Relaxed point defects in Sb16Se21S3 (P-1)

Each is one defect in a periodic cell, named by the atoms that it adds and removes. Nearby atoms may have rearranged, and its site needn't be the most stable one. Unless it was free, the lattice is the bulk crystal's, which may come from another functional.

One Sb vacancy (S6Sb31Se42, net moment 1 μB), relaxed in r2SCAN+rVV10:
79
Lattice="14.0461 -0.0598 -0.0015 -5.0119 13.1232 -0.0068 -0.4762 19.6446 11.9737" pbc="T T T"
Sb 10.356 1.23 0.408
Sb -1.48 4.618 0.38
Sb 0.831 7.861 0.39
Sb 3.235 11.077 0.396
S 2.787 1.69 0.589
Se 9.773 11.379 0.641
Se 5.131 4.856 0.661
Se 7.434 8.114 0.666
Se 0.881 10.318 1.447
Se 3.017 13.579 1.377
Se 10.316 3.663 1.527
Se -1.456 7.012 1.572
Sb 2.44 4.278 1.722
Sb 4.731 7.475 1.749
Sb 7.062 10.876 1.743
Sb 9.367 14.149 1.697
Se 2.095 6.956 2.545
Se 4.425 10.256 2.539
Se 6.668 13.518 2.516
Se 8.857 16.768 2.518
Se 0.724 15.16 3.434
Se -1.501 11.908 3.46
Se 3 18.467 3.476
S 10.318 8.578 3.623
Sb 1.137 12.487 4.203
Sb 3.326 15.821 4.202
Sb 12.827 9.17 4.257
Sb 5.658 19.097 4.332
Se -2.83 15.236 4.433
Se 6.78 8.619 4.466
Se 9.029 11.893 4.48
Se -0.557 18.446 4.476
Se 1.565 9.751 5.288
Se 3.857 13.05 5.305
Se 6.049 16.372 5.381
S 8.175 19.679 5.456
Sb 9.049 9.438 5.637
Sb 11.252 12.769 5.602
Sb -0.543 16.041 5.594
Sb 1.721 19.348 5.639
Sb -2.682 19.934 6.345
Sb 6.859 13.362 6.379
Sb 9.093 16.668 6.418
Sb -0.469 23.272 6.357
S 0.379 13.029 6.493
Se 2.465 16.355 6.608
Se 7.023 22.973 6.626
Se 4.667 19.698 6.656
Se 9.102 14.274 7.547
Se -0.487 20.837 7.514
Sb 2.869 13.627 7.631
Se 11.349 17.499 7.577
Sb -4.261 23.57 7.644
Se 1.789 24.104 7.573
Sb 7.454 20.258 7.728
Sb 5.183 16.884 7.772
S -1.771 24.155 8.344
Se 5.525 14.265 8.51
Se 10.058 20.819 8.476
Se 7.774 17.581 8.573
Se 1.899 19.188 9.421
Se 4.232 22.424 9.431
Se -0.341 15.876 9.474
Se 6.419 25.763 9.475
Sb -0.683 18.515 10.265
Sb 1.475 21.829 10.315
Se 7.737 22.474 10.346
Sb 3.814 25.078 10.258
Sb 6.071 28.403 10.284
Se 9.947 25.655 10.444
Se -1.838 28.977 10.457
Se 5.727 21.463 11.045
Se -1.115 21.29 11.314
Se 1.077 24.576 11.337
Se 3.361 27.833 11.378
Sb -1.662 31.384 11.446
S 5.747 31.058 11.467
Sb 7.694 24.849 11.637
Sb 9.97 28.065 11.648
